Relaxed crystal structures

Ti6BiSb (Pm-3), relaxed in r2SCAN:
{"group": "Pm-3", "cell": {"a": 5.269}, "sites": [["Ti", "6f", 0.2531, 0, 0.5], ["Bi", "1a", 0, 0, 0], ["Sb", "1b", 0.5, 0.5, 0.5]]}
